Relaxed structures: Pna21 ZnSiN2(100) on Pmn21 Cu3AsS4(110)

2 cells of ZnSiN2(100) on 1 of Cu3AsS4(110), with [010] along [001]; the film is strained by −2.2% and −3.1% in the plane and +1.8% along its normal. The learned potential PET-MAD placed the film on the substrate, for up to three pairs of terminations. DFT then relaxed up to 6 Å on each side of the interface, with the rest of the substrate held and the rest of the film rigid, and the same atoms of each slab alone.

The interface (10 As, 30 Cu, 56 N, 40 S, 28 Si and 28 Zn atoms), relaxed in r2SCAN+rVV10:
192
Lattice="6.1074 0 0 0 9.7234 0 0 0 56" pbc="T T F"
S 3.785 2.035 7.063
S 0.773 4.373 7.536
Cu 5.856 2.414 7.723
Cu 2.853 3.802 8.024
S 3.757 8.398 8.197
S 0.78 0.653 8.566
As 3.045 0.705 8.665
Cu 5.821 8.487 8.906
As 0.02 4.949 9.527
S 3.888 5.043 9.504
Cu 3.115 7.124 9.938
S 0.856 6.981 9.984
Cu 6.067 1.437 10.565
S 3.796 1.427 10.68
Cu 3.044 3.56 11.042
S 0.765 3.526 11.079
S 3.849 7.721 11.975
Cu 6.103 7.721 11.965
S 0.753 0.115 12.285
Cu 3.01 0.062 12.318
S 3.807 4.242 13.13
Cu 6.064 4.267 13.073
S 0.817 6.306 13.543
As 3.055 6.324 13.523
As 0.002 0.792 14.293
S 3.871 0.81 14.272
Cu 3.01 2.849 14.743
S 0.753 2.874 14.686
S 3.807 7.001 15.531
Cu 6.064 7.054 15.498
S 0.779 9.144 15.869
Cu 3.048 9.139 15.874
S 3.833 3.506 16.762
Cu 6.101 3.51 16.757
S 0.753 5.648 17.1
Cu 3.01 5.596 17.133
S 3.807 0.052 17.945
Cu 6.064 0.077 17.888
As 3.055 2.134 18.338
S 0.817 2.116 18.358
As 0.002 6.326 19.108
S 3.871 6.344 19.087
S 0.753 8.408 19.501
Cu 3.01 8.383 19.558
S 3.807 2.811 20.346
Cu 6.064 2.864 20.313
Cu 3.048 4.95 20.689
S 0.779 4.954 20.684
S 3.833 9.039 21.576
Cu 6.101 9.043 21.572
Cu 3.01 1.406 21.948
S 0.753 1.459 21.915
Cu 6.064 5.611 22.703
S 3.807 5.585 22.76
S 0.817 7.65 23.173
As 3.055 7.667 23.153
As 0.002 2.136 23.923
S 3.871 2.154 23.902
S 0.753 4.218 24.316
Cu 3.01 4.193 24.373
S 3.848 8.352 25.14
Cu 6.095 8.411 25.113
Cu 3.065 0.748 25.515
S 0.803 0.757 25.511
Cu 6.072 4.937 26.324
S 3.83 4.82 26.383
S 0.871 6.998 26.65
Cu 3.14 6.916 26.802
Cu 5.82 1.762 27.171
S 3.706 1.347 27.605
S 0.849 3.549 27.837
As 3.098 3.459 28.09
S 4.238 7.985 28.537
As 0.391 8.037 28.582
Cu 3.244 6.303 29.544
S 1.099 6.256 29.994
Cu 0.648 3.911 30.077
S 0.073 1.527 30.222
Cu 4.555 9.616 30.174
S 4.53 4.821 30.52
Zn 4.307 1.909 31.881
N 4.081 3.904 31.911
Zn 4.268 6.869 31.927
N 4.125 8.801 31.882
N 1.273 3.663 32.042
Si 1.073 1.949 32.119
N 1.299 8.551 32.149
Si 1.175 6.901 32.156
N 2.561 1.267 32.623
N 2.567 6.097 32.73
Si 2.719 9.255 32.745
Si 2.65 4.386 32.802
Zn 5.741 9.242 32.903
Zn 5.761 4.367 32.981
N 5.908 6.349 33.05
N 5.893 1.505 33.15
N 2.816 3.921 34.478
N 2.835 8.841 34.483
Zn 2.655 1.919 34.601
Zn 2.664 6.851 34.639
Si 5.734 6.837 34.73
Si 5.728 1.969 34.785
N 5.582 3.681 34.837
N 5.588 8.54 34.818
N 4.324 1.256 35.444
N 4.333 6.11 35.412
Si 4.171 4.399 35.492
Si 4.188 9.262 35.492
Zn 1.176 4.388 35.577
Zn 1.179 9.242 35.554
N 1 1.51 35.719
N 0.994 6.373 35.702
N 4.038 3.941 37.173
N 4.038 8.803 37.173
Zn 4.218 1.953 37.315
Zn 4.218 6.814 37.315
Si 1.135 1.975 37.383
Si 1.135 6.837 37.383
N 1.284 3.69 37.458
N 1.284 8.551 37.458
N 2.523 1.256 38.082
N 2.523 6.117 38.082
Si 2.677 4.405 38.157
Zn 5.705 4.388 38.23
Zn 5.705 9.249 38.23
Si 2.677 9.267 38.157
N 5.883 1.518 38.371
N 5.883 6.38 38.371
N 2.829 3.949 39.832
N 2.829 8.81 39.832
Zn 2.65 1.958 39.973
Si 5.73 1.973 40.046
Zn 2.65 6.82 39.973
Si 5.73 6.835 40.046
N 5.577 3.686 40.12
N 5.577 8.548 40.12
N 4.336 1.258 40.745
N 4.336 6.12 40.745
Si 4.188 4.405 40.82
Si 4.188 9.267 40.82
Zn 1.163 4.385 40.889
Zn 1.163 9.247 40.889
N 0.983 1.511 41.03
N 0.983 6.373 41.03
N 4.038 3.941 42.495
N 4.038 8.803 42.495
Zn 4.218 1.953 42.637
Zn 4.218 6.814 42.637
Si 1.135 1.975 42.704
Si 1.135 6.837 42.704
N 1.284 3.69 42.78
N 1.284 8.551 42.78
N 2.523 1.256 43.404
N 2.523 6.117 43.404
Si 2.677 4.405 43.479
Si 2.677 9.267 43.479
Zn 5.705 4.388 43.552
Zn 5.705 9.249 43.552
N 5.883 1.518 43.693
N 5.883 6.38 43.693
N 2.827 3.94 45.154
N 2.827 8.801 45.154
Zn 2.647 1.95 45.31
Zn 2.647 6.812 45.31
Si 5.736 1.96 45.378
N 5.585 3.681 45.43
Si 5.736 6.822 45.378
N 5.585 8.542 45.43
N 4.336 1.257 46.06
Si 4.203 4.419 46.094
N 4.336 6.119 46.06
Si 4.203 9.281 46.094
Zn 1.137 4.406 46.15
Zn 1.137 9.267 46.15
N 0.997 1.528 46.36
N 0.997 6.39 46.36
N 4.036 3.922 47.783
N 4.036 8.784 47.783
Si 1.048 1.941 48.117
Zn 4.228 1.969 48.085
Si 1.048 6.802 48.117
Zn 4.228 6.831 48.085
N 1.227 3.673 48.151
N 1.227 8.535 48.151
Si 2.61 4.541 48.408
Si 2.61 9.403 48.408
N 2.516 1.271 48.724
N 2.516 6.132 48.724
Zn 5.688 4.533 48.8
Zn 5.688 9.395 48.8
N 5.819 1.531 49.026
N 5.819 6.393 49.026

The strained slab of Pna21 ZnSiN2(100) alone (56 N, 28 Si and 28 Zn atoms), relaxed in r2SCAN+rVV10:
112
Lattice="6.1074 0 0 0 9.7234 0 0 0 30.24" pbc="T T F"
N 4.181 3.963 6.52
N 4.181 8.825 6.52
Zn 4.304 2.097 6.738
Zn 4.304 6.959 6.739
N 1.37 3.699 6.811
N 1.37 8.561 6.811
Si 1.274 2.107 7.121
Si 1.274 6.969 7.121
N 2.655 1.241 7.398
Si 2.836 4.373 7.418
N 2.655 6.102 7.398
Si 2.836 9.235 7.418
Zn 5.769 4.401 7.471
Zn 5.769 9.263 7.47
N 5.956 1.5 7.763
N 5.956 6.361 7.763
N 2.883 3.967 9.183
N 2.883 8.829 9.183
Zn 2.742 1.984 9.394
Zn 2.742 6.846 9.394
Si 5.784 1.995 9.45
N 5.65 3.694 9.487
Si 5.784 6.856 9.451
N 5.65 8.556 9.487
N 4.402 1.255 10.119
N 4.402 6.116 10.119
Zn 1.233 4.393 10.234
Si 4.248 4.398 10.169
Zn 1.233 9.254 10.234
Si 4.248 9.26 10.169
N 1.052 1.52 10.393
N 1.052 6.382 10.393
N 4.104 3.952 11.858
N 4.104 8.814 11.858
Zn 4.284 1.963 12
Zn 4.284 6.825 12
Si 1.2 1.985 12.068
N 1.35 3.7 12.143
Si 1.2 6.847 12.068
N 1.35 8.562 12.143
N 2.589 1.266 12.768
Si 2.743 4.416 12.843
N 2.589 6.128 12.768
Si 2.743 9.277 12.843
Zn 5.771 4.398 12.916
Zn 5.771 9.26 12.916
N 5.949 1.529 13.056
N 5.949 6.39 13.056
N 2.895 3.959 14.518
N 2.895 8.821 14.518
Zn 2.716 1.969 14.658
Si 5.796 1.983 14.732
Zn 2.716 6.83 14.658
Si 5.796 6.845 14.732
N 5.643 3.696 14.805
N 5.643 8.558 14.805
N 4.402 1.268 15.431
N 4.402 6.13 15.431
Si 4.254 4.416 15.505
Si 4.254 9.277 15.505
Zn 1.229 4.396 15.574
Zn 1.229 9.257 15.574
N 1.049 1.522 15.716
N 1.049 6.383 15.716
N 4.104 3.952 17.18
N 4.104 8.814 17.18
Zn 4.284 1.963 17.322
Zn 4.284 6.825 17.322
Si 1.2 1.985 17.39
Si 1.2 6.847 17.39
N 1.35 3.7 17.465
N 1.35 8.562 17.465
N 2.589 1.266 18.09
N 2.589 6.128 18.09
Si 2.743 4.416 18.164
Zn 5.771 4.398 18.238
Si 2.743 9.277 18.164
Zn 5.771 9.26 18.238
N 5.949 1.529 18.378
N 5.949 6.39 18.378
N 2.893 3.95 19.84
N 2.893 8.812 19.84
Zn 2.713 1.961 19.996
Zn 2.713 6.822 19.996
Si 5.802 1.971 20.064
N 5.65 3.691 20.115
Si 5.802 6.833 20.064
N 5.65 8.553 20.115
N 4.401 1.267 20.745
N 4.401 6.129 20.745
Zn 1.203 4.416 20.836
Si 4.269 4.429 20.779
Zn 1.203 9.278 20.836
Si 4.269 9.291 20.779
N 1.063 1.539 21.046
N 1.063 6.401 21.046
N 4.102 3.933 22.469
N 4.102 8.794 22.469
Si 1.113 1.951 22.802
Zn 4.294 1.979 22.771
N 1.293 3.684 22.837
Si 1.113 6.813 22.802
Zn 4.294 6.841 22.771
N 1.293 8.545 22.837
Si 2.675 4.551 23.094
Si 2.675 9.413 23.094
N 2.582 1.281 23.41
N 2.582 6.143 23.41
Zn 5.754 4.544 23.486
Zn 5.754 9.405 23.486
N 5.885 1.542 23.712
N 5.885 6.403 23.712
